Relaxed surfaces of Cu2CdSnSe4 (I-4)

Miller indices refer to the conventional cell with roughly a = 5.8 Å, c = 11.3 Å. A slab's termination, or an adsorbate's site, needn't be the most stable one. Unless it was free, the lattice is the bulk crystal's, which may come from another functional.

A (101) slab (3 Cd, 6 Cu, 12 Se and 3 Sn atoms), relaxed in r2SCAN+rVV10 with the first 10 atoms held:
24
Lattice="5.7702 0 0 -2.8851 6.4863 0 0 0 29.3922" pbc="T T F"
Se -1.412 5.769 11.866
Cu 2.885 3.92 12.358
Se 4.148 1.977 13.038
Cu 2.885 0.035 13.65
Se 1.412 4.645 14.128
Sn 0 2.636 14.942
Se 1.622 0.721 15.567
Cd 2.885 5.238 16.234
Se -1.412 3.202 17.034
Cu 2.885 1.353 17.526
Se -1.204 4.486 7.541
Cu 2.929 5.894 8.189
Cu 3.229 3.138 8.848
Se 4.182 0.817 8.906
Sn -0.046 5.215 9.738
Se 1.57 3.292 10.435
Cd -0.056 1.266 11.062
Se 1.272 5.889 18.185
Cu -0.095 4.021 18.894
Se 1.319 2.073 19.205
Sn -0.005 0.023 20.151
Se -1.238 4.713 20.844
Cd 3.247 2.47 20.884
Se 4.487 0.662 22.181

A (102) slab (6 Cd, 12 Cu, 24 Se and 6 Sn atoms), relaxed in r2SCAN+rVV10 with the first 16 atoms held:
48
Lattice="5.7702 0 0 0 16.376 0 0 0 24.8698" pbc="T T F"
Se 1.412 2.218 11.284
Sn 0 0.055 11.422
Cu 0 4.149 11.422
Cu 0 8.243 11.422
Cd 0 12.337 11.422
Se 1.622 14.417 11.411
Se 1.263 6.185 11.454
Se 1.473 10.153 11.539
Se 4.297 8.373 13.331
Cd 2.885 2.116 13.469
Se 4.507 4.195 13.458
Sn 2.885 6.21 13.469
Cu 2.885 10.304 13.469
Se 4.148 12.34 13.501
Cu 2.885 14.398 13.469
Se 4.358 16.308 13.586
Sn 5.569 4.034 7.104
Se 1.361 6.206 7.068
Se 1.552 14.147 7.19
Se 1.721 2.229 7.311
Se 1.381 10.221 7.328
Cd 0.51 0.003 7.769
Cu 0.415 8.142 7.884
Cu 0.426 12.275 7.947
Cd 2.77 6.068 9.233
Cu 2.718 14.404 9.207
Se 4.261 12.484 9.264
Se 4.149 0.015 9.385
Cu 2.913 2.131 9.378
Se 4.436 8.198 9.435
Sn 2.89 10.273 9.351
Se 4.375 4.006 9.521
Se 1.332 14.577 15.336
Se 1.312 2.104 15.535
Cu 0.004 4.073 15.505
Se 1.552 10.233 15.458
Sn 0.049 12.325 15.49
Cu 5.671 0.193 15.595
Se 1.44 6.051 15.624
Cd 5.553 8.197 15.719
Cu 3.339 6.214 17.041
Cu 3.322 10.347 16.987
Cd 3.322 14.566 17.012
Se 4.426 4.222 17.434
Se 4.459 12.296 17.649
Se 4.541 0.316 17.676
Sn 2.718 2.264 17.842
Se 3.974 8.285 17.758

A (112) slab (4 Cd, 8 Cu, 16 Se and 4 Sn atoms), relaxed in r2SCAN+rVV10 with the first 16 atoms held:
32
Lattice="7.099 0 0 0 8.1603 0 0 0 25.3445" pbc="T T F"
Sn 4.754 0 10.529
Cd 1.204 2.04 10.529
Cu 4.754 4.08 10.529
Cu 1.204 6.12 10.529
Se 6.016 6.015 11.233
Se 2.466 4.229 11.286
Se 5.845 2.145 11.477
Se 2.345 8.012 11.459
Cu 2.409 0 13.868
Cu 5.958 2.04 13.868
Sn 2.409 4.08 13.868
Cd 5.958 6.12 13.868
Se 0.121 0.149 14.625
Se 3.67 1.935 14.572
Se 0 3.931 14.797
Se 3.499 6.226 14.816
Sn 7.073 3.992 6.597
Cu 3.479 1.993 7.817
Cd 3.471 5.921 7.85
Cu 0.004 8.111 7.83
Se 4.759 0.029 7.908
Se 1.185 1.941 7.859
Se 4.862 3.818 8.118
Se 0.955 6.011 8.103
Cu 0.096 4.136 17.247
Cu 3.656 6.088 17.234
Sn 0.12 8.151 17.242
Cd 3.666 2.109 17.293
Se 4.956 4.277 17.914
Se 1.371 6.036 17.988
Se 4.807 8.015 18.097
Se 1.153 2.149 18.16

A (111) slab (6 Cd, 12 Cu, 24 Se and 6 Sn atoms), relaxed in r2SCAN+rVV10 with the first 19 atoms held:
48
Lattice="8.1603 0 0 -4.0802 12.3142 0 0 0 25.5522" pbc="T T F"
Se 0.149 3.414 10.663
Cu 0 10.962 11.04
Sn 4.08 10.962 11.04
Se 2.145 0.053 11.376
Se 1.935 12.269 11.656
Cu -2.04 7.546 12.002
Cd 2.04 7.546 12.002
Se -0.149 8.965 12.389
Se 4.229 8.895 12.588
Cu 0 4.129 12.965
Sn 4.08 4.129 12.965
Se 6.226 5.535 13.3
Se 1.935 5.436 13.581
Cd 2.04 0.713 13.927
Cu 6.12 0.713 13.927
Se -0.149 2.132 14.314
Se 4.229 2.062 14.513
Sn 0 9.61 14.889
Cu 4.08 9.61 14.889
Sn 3.984 0.107 6.827
Se 6.158 1.55 7.386
Se 1.986 1.597 7.711
Cu -0.015 0.404 7.834
Se 4.01 10.398 8.498
Sn 0.051 5.184 8.647
Se 0.19 10.462 8.699
Cd -1.914 9.021 8.801
Cu 2.063 9.08 8.794
Se 2.093 6.853 9.434
Se -2.01 6.656 9.73
Cu 4.051 5.621 9.762
Cd 6.184 2.002 9.94
Cu 1.982 2.039 10.017
Se 3.938 3.393 10.483
Se 2.146 11.017 15.222
Se -2.158 10.91 15.517
Cu 2.118 6.293 15.843
Cd 6.021 6.312 15.891
Se 3.906 7.726 16.259
Se 0.151 7.58 16.396
Sn 0.041 2.999 16.788
Cu 4.028 2.864 16.877
Se 2.167 4.342 17.208
Cu 2.082 0.081 17.293
Cd 5.942 0.143 17.403
Se 6.018 4.16 17.418
Se 0.12 0.918 18.277
Se 3.83 1.071 18.405

A (123) slab (5 Cd, 10 Cu, 20 Se and 5 Sn atoms), relaxed in r2SCAN+rVV10 with the first 14 atoms held:
40
Lattice="7.099 0 0 -2.3451 12.6877 0 0 0 24.7509" pbc="T T F"
Sn 2.409 5.694 10.582
Se 4.697 1.415 10.964
Cd 5.958 3.726 11.118
Se -1.198 12.393 11.485
Cu 2.409 1.757 11.655
Se 2.473 10.408 11.793
Cu 3.613 12.477 12.192
Se -1.027 8.189 12.379
Sn 0.064 10.509 12.729
Se 2.352 6.23 13.111
Cd 3.613 8.541 13.266
Se 5.901 4.52 13.632
Cu 0.064 6.572 13.803
Se 2.473 2.535 13.941
Se 3.622 2.361 6.917
Se 0.14 0.719 7.506
Se 1.426 11.12 8.073
Cu 1.694 2.296 8.238
Cu 4.253 4.03 8.276
Sn 4.86 0.705 8.442
Se 4.719 9.255 8.882
Cd -1.063 11.477 8.901
Se 1.25 7.462 9.171
Cu 2.485 9.512 9.518
Se 4.855 5.669 9.709
Cu -0.911 7.875 9.995
Se 1.315 3.361 10.272
Se 6.098 0.294 14.547
Cu 3.621 4.681 14.467
Sn 0.057 2.642 14.931
Cd 3.587 0.54 15.041
Se 0.059 10.954 15.33
Cu 4.83 11.097 15.39
Se 3.62 9.182 15.837
Cu 1.331 9.05 15.91
Se -0.02 7.211 16.127
Se 3.909 5.039 16.802
Cd 1.377 5.186 16.94
Se 0.161 2.946 17.382
Sn 4.788 7.406 17.553

A (101) slab (6 Cd, 12 Cu, 24 Se and 6 Sn atoms), relaxed in r2SCAN+rVV10 with the first 22 atoms held:
48
Lattice="7.099 0 0 -2.4088 10.5444 0 0 0 29.8839" pbc="T T F"
Se 1.091 4.218 11.866
Se 3.436 9.49 11.866
Cu 4.754 1.043 12.358
Cu 0 6.315 12.358
Se 2.466 0.679 13.038
Se 4.811 5.951 13.038
Cu 1.204 2.622 13.65
Cu 3.549 7.894 13.65
Se 6.016 2.094 14.128
Se 1.262 7.366 14.128
Sn 4.754 4.201 14.942
Sn 0 9.473 14.942
Se 2.345 3.497 15.567
Se 4.69 8.769 15.567
Cd 5.958 0.507 16.234
Cd 1.204 5.78 16.234
Se 5.845 5.261 17.034
Se 1.091 10.533 17.034
Cu 2.409 2.086 17.526
Cu 4.754 7.358 17.526
Se 0.121 1.722 18.206
Se 2.466 6.994 18.206
Se -0.061 4.814 7.737
Se 2.17 9.856 7.654
Cu 6.531 0.251 8.285
Se 3.564 6.328 8.837
Cu 3.891 1.089 8.942
Se 1.385 1.216 8.938
Cu -1.227 6.372 8.989
Sn 0.006 3.318 9.675
Sn 2.349 8.375 9.749
Se 4.741 2.548 10.505
Se -0.083 7.788 10.471
Cd 3.492 4.845 10.969
Cd -1.249 10.095 10.989
Cu 1.261 8.948 18.818
Cu 6.071 3.736 18.881
Se -1.073 8.477 19.245
Se 3.71 3.198 19.263
Sn 0.049 0.02 20.138
Sn 2.289 5.227 20.079
Se 2.281 10.009 20.725
Se 0.016 4.439 20.921
Cd -1.463 6.551 20.876
Cd 3.037 1.56 21.091
Cu 2.801 8.054 21.692
Se 1.019 0.745 22.343
Se 3.483 6.008 22.273

A (213) slab (5 Cd, 10 Cu, 20 Se and 5 Sn atoms), relaxed in r2SCAN+rVV10 with the first 15 atoms held:
40
Lattice="7.099 0 0 2.3451 12.6877 0 0 0 24.9858" pbc="T T F"
Se 4.69 11.421 10.732
Cu 4.754 3.058 10.948
Se 5.845 0.942 11.353
Cu 1.204 5.026 11.485
Se 2.466 3.002 11.718
Sn 4.754 6.994 12.022
Se 6.016 4.739 12.137
Cd 8.303 8.962 12.559
Se 2.345 6.606 12.88
Cu 4.754 10.93 13.096
Se 5.845 8.814 13.501
Cu 5.958 0.211 13.632
Se 2.466 10.875 13.865
Sn 2.409 2.179 14.169
Se 6.016 12.611 14.284
Sn 7.087 3.922 7.157
Se 7.199 12.403 7.368
Se 1.179 1.629 7.72
Cu 3.492 1.514 7.768
Se 4.785 3.344 8.541
Cd 3.47 5.476 8.857
Se 8.045 5.558 9.135
Cu 7.078 7.643 9.411
Se 4.735 7.695 9.488
Sn 7.082 11.857 9.781
Cu 3.512 9.636 9.887
Se 8.308 9.536 9.954
Cd 1.173 1.147 10.267
Se 7.018 1.984 14.838
Cd 5.785 4.476 14.814
Cu 2.335 6.063 15.284
Se 3.391 3.908 15.746
Cu 5.934 7.958 15.797
Se 7.252 6.046 16.16
Sn 2.342 9.792 16.254
Cu 0.396 0.492 16.441
Se 3.662 7.645 16.518
Cd 5.603 11.467 16.562
Se 7.099 9.512 17.252
Se 3.361 11.572 17.875

A (113) slab (8 Cd, 16 Cu, 32 Se and 8 Sn atoms), relaxed in r2SCAN+rVV10 with the first 24 atoms held:
64
Lattice="8.1603 0 0 4.0802 16.8766 0 0 0 25.3482" pbc="T T F"
Cu 4.08 3.999 10.701
Sn 8.16 3.999 10.701
Se 3.931 1.607 10.991
Se 8.309 1.454 11.136
Cu 2.04 7.479 11.403
Cd 6.12 7.479 11.403
Se 2.145 5.097 11.641
Se 6.015 4.881 11.846
Cu 4.08 10.958 12.106
Sn 8.16 10.958 12.106
Se 3.931 8.565 12.395
Se 8.309 8.413 12.54
Cd 6.12 14.437 12.808
Cu 10.2 14.437 12.808
Se 10.306 12.055 13.046
Se 6.015 11.84 13.251
Sn 4.08 1.04 13.51
Cu 8.16 1.04 13.51
Se 3.931 15.524 13.8
Se 8.309 15.371 13.945
Cd 2.04 4.519 14.212
Cu 6.12 4.519 14.212
Se 6.226 2.137 14.45
Se 1.935 1.922 14.655
Se 7.005 0.918 7.354
Sn 4.236 6.828 7.356
Se 1.276 0.627 7.529
Cu 6.395 3.043 7.906
Cd 2.22 2.964 8.009
Se 8.232 4.549 8.173
Se 4.424 4.234 8.318
Cu 8.27 6.872 8.587
Se 6.242 7.977 8.78
Sn 4.133 14.136 8.792
Se 2.241 7.709 8.973
Cu 6.146 10.25 9.214
Cd 10.437 10.243 9.267
Se 8.139 11.5 9.544
Se 4.359 11.609 9.792
Cu 1.998 0.595 9.852
Cd 6.129 0.567 9.868
Cu 8.204 13.844 9.969
Se 6.228 15.055 10.243
Se 10.263 14.861 10.433
Cu 8.153 7.977 14.988
Sn 4.089 8.254 14.988
Se 4.248 5.623 15.17
Se 8.027 5.561 15.294
Cu 6.146 11.489 15.655
Cd 10.073 11.554 15.713
Se 6.263 9.109 15.993
Se 10.076 8.907 16.128
Sn 4.07 14.977 16.347
Cu 8.101 14.968 16.349
Se 7.919 12.651 16.628
Se 4.201 12.444 16.696
Cu 3.707 4.324 16.973
Cu 2.073 1.508 17.083
Cd 5.978 1.561 17.077
Se 6.189 16.005 17.354
Se 10.078 15.794 17.474
Sn 9.258 4.705 17.582
Se 8.273 2.374 18.117
Se 3.866 2.517 18.293

A (001) slab (3 Cd, 6 Cu, 12 Se and 3 Sn atoms), relaxed in r2SCAN+rVV10 with the first 14 atoms held:
24
Lattice="5.7702 0 0 0 5.7702 0 0 0 31.8079" pbc="T T F"
Se 4.148 1.412 11.532
Se 1.622 4.358 11.532
Cu 2.885 0 12.999
Cd 0 2.885 12.999
Se 1.473 1.263 14.467
Se 4.297 4.507 14.467
Cu 0 0 15.904
Sn 2.885 2.885 15.904
Se 4.507 1.473 17.341
Se 1.263 4.297 17.341
Cd 2.885 0 18.809
Cu 0 2.885 18.809
Se 1.412 1.622 20.276
Se 4.358 4.148 20.276
Se 1.63 1.361 8.589
Cu 0 2.885 8.571
Se 4.14 4.409 8.589
Sn 0 0 10.026
Cu 2.885 2.885 10.003
Sn 0 0 21.696
Cu 2.885 2.885 21.773
Se 3.987 1.234 23.266
Se 1.783 4.536 23.266
Cd 0 2.885 23.524

A (111) slab (6 Cd, 12 Cu, 24 Se and 6 Sn atoms), relaxed in r2SCAN+rVV10 with the first 19 atoms held:
48
Lattice="8.1603 0 0 -4.0802 12.3142 0 0 0 25.5832" pbc="T T F"
Se -2.145 6.788 10.694
Cu 2.04 2.065 11.04
Cd 6.12 2.065 11.04
Se 3.931 3.484 11.426
Se 0.149 3.414 11.625
Cu 0 10.962 12.002
Sn 4.08 10.962 12.002
Se 2.145 0.053 12.338
Se 1.935 12.269 12.619
Cu -2.04 7.546 12.965
Cd 2.04 7.546 12.965
Se -0.149 8.965 13.351
Se 4.229 8.895 13.55
Cu 0 4.129 13.927
Sn 4.08 4.129 13.927
Se 6.226 5.535 14.263
Se 1.935 5.436 14.544
Cd 2.04 0.713 14.889
Cu 6.12 0.713 14.889
Se 4.319 5.168 7.506
Se -0.072 4.902 7.645
Sn 0.064 12.238 7.581
Cd 2.289 3.715 7.864
Cu 6.046 3.711 7.929
Se 6.198 1.446 8.459
Se 2.121 1.291 8.737
Cu 0.024 0.279 8.758
Se 4.004 10.331 9.449
Cd -1.854 9.1 9.633
Se 0.269 10.461 9.632
Cu 2.063 8.996 9.72
Cu 4.188 5.344 9.848
Sn 0.026 5.508 10.095
Se 2.252 6.813 10.419
Se -0.152 2.148 15.239
Se 4.238 2.067 15.46
Sn 0.024 9.713 15.861
Cu 4.009 9.675 15.887
Se 2.112 11.108 16.32
Se -2.147 10.939 16.486
Cu 2.052 6.36 16.801
Cd 5.993 6.448 16.801
Cu 4.19 3.509 17.338
Se 3.846 7.781 17.265
Se 0.119 7.652 17.351
Sn 0.112 3.211 17.581
Se 2.243 4.433 18.226
Se 6.114 4.256 18.418

A (114) slab (5 Cd, 10 Cu, 20 Se and 5 Sn atoms), relaxed in r2SCAN+rVV10 with the first 12 atoms held:
40
Lattice="8.1603 0 0 4.0802 10.0169 0 0 0 26.2854" pbc="T T F"
Se 2.145 4.324 11.824
Cd 6.12 6.716 11.923
Cu 10.2 6.716 11.923
Se 6.015 4.081 11.997
Sn 4.08 0.045 13.106
Cu 8.16 0.045 13.106
Se 3.931 7.652 13.057
Se 8.309 7.481 13.179
Se 6.226 1 14.19
Cd 2.04 3.392 14.289
Cu 6.12 3.392 14.289
Se 1.935 0.758 14.363
Sn 3.874 6.682 7.857
Se 8.258 4.017 8.262
Se 3.799 4.067 8.258
Cu 6.023 4.288 8.468
Cu 7.858 6.209 8.978
Se 6.023 7.575 9.412
Se 9.97 7.248 9.563
Cd 10.139 9.727 10.051
Cu 6.253 9.758 10.117
Cu 4.147 3.68 10.556
Se 3.969 1.098 10.713
Sn 8.176 3.361 10.719
Se 8.316 0.757 10.791
Se 8.017 4.286 15.471
Sn 3.933 6.735 15.464
Cu 8.224 6.717 15.512
Se 4.24 4.144 15.571
Se 6.179 7.803 16.404
Cd 6.054 0.094 16.707
Cu 2.166 0.244 16.708
Se 10.085 7.432 16.841
Se 8.338 0.709 17.905
Sn 8.387 3.235 17.887
Cu 4.023 3.257 17.884
Se 3.975 0.92 17.971
Cd 6.244 5.979 18.087
Se 2.208 4.295 18.964
Se 6.171 3.789 19.185
